Relaxed surfaces of Se5Ta32S8 (Imm2)

Miller indices refer to the conventional cell with roughly a = 49.8 Å, b = 3.3 Å, c = 9.7 Å. A slab's termination, or an adsorbate's site, needn't be the most stable one. Unless it was free, the lattice is the bulk crystal's, which may come from another functional.

A (910) slab (32 S, 20 Se and 128 Ta atoms), relaxed in r2SCAN+rVV10:
180
Lattice="9.7452 0 0 -4.8726 28.7735 0 0 0 27.9746" pbc="T T F"
S 1.766 5.387 7.37
Ta 4.15 5.74 7.734
Ta 7.007 5.478 7.791
S 8.016 3.158 7.939
Se 1.49 0.934 8.335
Ta 5.492 3.293 8.268
Ta 2.485 3.297 8.352
Ta -0.768 10.148 8.709
Ta 5.737 10.75 8.666
Ta 4.11 1.014 8.809
Ta 2.815 10.864 8.784
Ta 7.195 1.047 8.933
Ta 7.084 8.298 9.07
Se 1.382 8.59 9.056
S 3.115 27.481 9.066
Ta 4.197 8.455 9.215
S 3.029 15.548 9.335
Se -3.388 25.154 9.379
Ta 0.628 27.54 9.372
Ta -2.412 27.561 9.458
Ta 0.609 15.821 9.697
Ta 2.363 6.179 9.769
S 8.358 6.204 9.799
Ta -2.155 15.639 9.797
Ta 5.625 6.082 9.925
Se 6.231 13.229 9.851
Ta -0.785 25.283 9.869
Ta 2.298 25.31 10.001
Ta -0.681 13.299 10.118
Ta 2.336 13.346 10.115
S 3.087 22.944 10.066
Ta 7.427 3.854 10.403
Se -3.364 20.549 10.383
Ta 0.602 23.021 10.371
S 1.284 3.884 10.461
Ta 4.017 3.852 10.484
Ta -2.397 23.002 10.458
Ta 0.899 11.016 10.732
Ta 7.514 11.01 10.687
Ta 4.25 11.414 10.913
Ta -0.773 20.703 10.856
Ta 2.278 1.568 10.993
S 8.407 1.595 11.042
Ta 2.234 20.767 10.971
Ta 5.656 1.576 11.07
Ta -0.588 8.526 11.133
S 3.112 18.468 11.215
Ta 0.567 18.309 11.252
Ta 5.773 8.937 11.437
Ta -2.404 18.306 11.368
Ta 2.662 8.967 11.466
Se -3.922 28.076 11.535
Ta -0.874 28.087 11.615
Ta 2.537 28.074 11.589
Ta 2.443 16.131 11.782
S 6.248 16.073 11.868
Ta 7.282 6.535 12.044
Ta -0.826 16.054 11.984
Ta 4.122 6.682 12.126
Ta -2.61 25.804 12.069
Ta 0.735 25.805 12.14
S 3.474 25.788 12.112
Se 1.281 6.852 12.177
S 3.499 13.798 12.324
Ta 0.774 13.844 12.409
Ta 7.221 13.779 12.381
Se -3.829 23.497 12.585
Ta -0.897 23.522 12.637
Ta 2.468 23.508 12.586
Ta 2.378 4.377 12.68
Ta 5.65 4.352 12.692
S 8.402 4.415 12.726
Se 6.142 11.36 12.915
Ta -0.724 11.529 12.99
Ta 2.387 11.654 13.048
Ta -2.58 21.189 13.056
Ta 0.728 21.216 13.124
S 3.43 21.235 13.104
Ta 4.039 2.126 13.288
Ta 7.395 2.104 13.312
S 1.327 2.17 13.311
Se 5.928 18.911 13.547
Ta 7.562 9.221 13.561
Ta 0.91 9.292 13.616
Ta -0.877 18.888 13.593
Ta 2.477 18.92 13.627
Ta 4.235 9.625 13.834
Ta 0.768 28.606 13.84
Ta -2.615 28.651 13.791
S 3.455 28.625 13.909
Ta -0.638 6.843 14.141
Ta 0.768 16.635 14.135
S 3.455 16.616 14.066
Ta -2.615 16.59 14.184
Ta 2.477 26.322 14.348
Ta 2.689 7.247 14.413
Ta 5.782 7.177 14.358
Se -3.817 26.331 14.428
Ta -0.877 26.353 14.382
Ta -0.833 14.342 14.687
S 6.2 14.298 14.664
Ta 2.522 14.365 14.663
Ta 7.26 4.814 14.927
Ta 0.728 24.026 14.851
S 3.43 24.007 14.87
Ta -2.58 24.052 14.919
Ta 4.149 4.939 14.985
Se 1.269 5.108 15.059
S 3.529 12.053 15.249
Ta 0.777 12.117 15.282
Ta 7.251 12.091 15.294
Ta -0.897 21.72 15.337
Ta 2.468 21.734 15.389
Se 5.917 21.745 15.39
Ta 5.647 2.624 15.565
Ta 2.349 2.689 15.593
S 8.371 2.671 15.651
Se 6.154 9.616 15.798
Ta -0.75 9.786 15.848
Ta 0.735 19.437 15.834
Ta 2.409 9.933 15.93
Ta -2.61 19.438 15.905
S 3.474 19.454 15.863
Ta 4.047 0.415 15.99
S 1.376 0.396 16.107
Ta 7.316 0.337 16.193
Ta -0.874 17.154 16.359
Ta 2.537 17.167 16.386
Se 5.824 17.165 16.439
Ta 0.9 7.531 16.538
Ta 7.534 7.501 16.508
Ta -2.404 26.936 16.606
Ta 0.567 26.933 16.722
Ta 4.284 7.942 16.842
S 3.112 26.774 16.76
Ta 0.784 14.892 16.905
S 3.534 14.873 16.933
Ta 7.151 14.9 16.982
Ta 2.234 24.475 17.003
Ta -0.622 5.054 17.062
Ta -0.773 24.539 17.118
Ta 5.771 5.452 17.242
Ta 2.641 5.458 17.288
Ta -0.856 12.616 17.491
S 6.157 12.584 17.514
Ta -2.397 22.239 17.516
Ta 2.554 12.614 17.572
Ta 0.602 22.221 17.603
Se -3.364 24.693 17.591
Ta 7.208 3.122 17.86
Ta 4.192 3.169 17.856
S 3.087 22.297 17.908
Ta 0.752 10.386 18.05
Ta 2.298 19.932 17.974
Se 1.358 3.239 18.124
Ta -0.785 19.959 18.105
Ta 2.718 0.829 18.178
S 3.486 10.265 18.176
Ta 7.236 10.289 18.206
Ta 5.481 0.647 18.278
Ta -2.412 17.681 18.516
S 7.901 0.921 18.64
Ta 0.628 17.702 18.602
Se -3.388 20.088 18.596
Ta -0.676 8.013 18.759
Se 6.255 7.878 18.918
Ta 2.211 8.17 18.905
S 3.115 17.761 18.909
Ta 2.322 15.421 19.041
Ta 7.687 5.604 19.191
Ta -0.763 15.454 19.165
Ta 0.864 5.719 19.308
Ta 4.105 6.32 19.266
Ta 7.357 13.171 19.622
Se 6.363 15.534 19.639
Ta 0.62 13.175 19.706
S 3.143 13.31 20.036
Ta -0.723 10.728 20.24
Ta 2.134 10.991 20.183
S 6.638 11.081 20.605
